Relaxed structures: In0.75Ga0.25As/In0.5625Ga0.4375As on InP(001)

Each layer is strained to the substrate's lattice, and an alloy is one quasirandom cell.

A superlattice of the two layers (As48Ga16In32), relaxed in r2SCAN:
96
Lattice="8.3226 0 0 0 8.3226 0 0 0 35.9438" pbc="T T T"
Ga 4.175 4.184 0.728
In 4.171 8.3 0.726
In 8.311 8.295 0.715
In 8.315 4.185 0.771
As 2.203 4.177 2.202
As 6.123 4.188 2.216
As 2.088 8.306 2.277
As 6.233 8.301 2.292
In 2.147 2.098 3.796
In 6.177 2.1 3.793
In 6.181 6.226 3.848
In 2.151 6.224 3.853
As 8.321 2.093 5.261
As 8.315 6.233 5.324
As 4.164 2.08 5.475
As 4.181 6.243 5.536
Ga 4.175 0.025 6.874
In 8.297 0.027 6.852
Ga 4.176 4.137 6.867
In 8.297 4.137 6.852
As 2.179 0.002 8.283
As 6.143 4.068 8.349
As 2.171 4.158 8.261
As 6.131 0.097 8.371
In 2.127 2.093 9.837
Ga 6.177 2.098 9.828
In 2.141 6.228 9.838
In 6.187 6.231 9.837
As 8.216 2.071 11.217
As 0.002 6.256 11.323
As 4.252 2.17 11.373
As 4.165 6.147 11.48
In 8.306 4.132 12.83
In 4.178 0.027 12.884
In 8.301 0.033 12.872
Ga 4.183 4.131 12.871
As 2.173 4.126 14.295
As 6.154 4.14 14.33
As 2.086 0.024 14.427
As 6.232 0.016 14.462
In 2.128 6.198 15.916
In 6.205 6.2 15.932
In 2.124 2.117 15.977
In 6.202 2.12 15.993
As 0.001 6.232 17.431
As 0.006 2.083 17.494
As 4.158 2.174 17.628
As 4.172 6.15 17.567
Ga 4.177 4.186 19.042
In 8.311 4.182 19.018
In 8.305 8.295 19.035
In 4.177 8.301 19.077
As 2.171 4.244 20.456
As 6.158 4.165 20.519
As 2.069 8.227 20.609
As 6.252 0.003 20.673
In 2.094 2.128 21.999
Ga 6.231 2.138 21.964
Ga 2.096 6.181 21.952
Ga 6.23 6.191 21.95
As 8.32 6.136 23.301
As 4.167 6.151 23.322
As 4.281 2.175 23.442
As 8.207 2.184 23.421
Ga 4.202 4.202 24.821
Ga 8.285 4.2 24.818
In 4.202 8.286 24.839
In 8.279 8.284 24.839
As 2.082 4.169 26.125
As 6.244 4.268 26.248
As 2.089 0.01 26.336
As 6.229 8.219 26.458
In 6.229 2.142 27.816
In 2.104 2.154 27.808
In 2.101 6.185 27.802
Ga 6.232 6.182 27.804
As 8.218 6.222 29.223
As 0.007 2.083 29.348
As 4.275 6.126 29.296
As 4.165 2.201 29.422
Ga 4.21 4.205 30.839
In 8.287 4.195 30.846
In 4.202 8.286 30.803
In 8.275 8.273 30.851
As 2.183 4.276 32.233
As 2.1 8.201 32.341
As 6.151 4.165 32.365
As 6.212 0.003 32.473
In 2.112 2.113 33.717
Ga 2.121 6.199 33.748
Ga 6.2 2.12 33.784
Ga 6.208 6.208 33.773
As 8.237 2.104 35.146
As 0.01 6.212 35.064
As 4.158 6.147 35.173
As 4.236 2.177 35.253
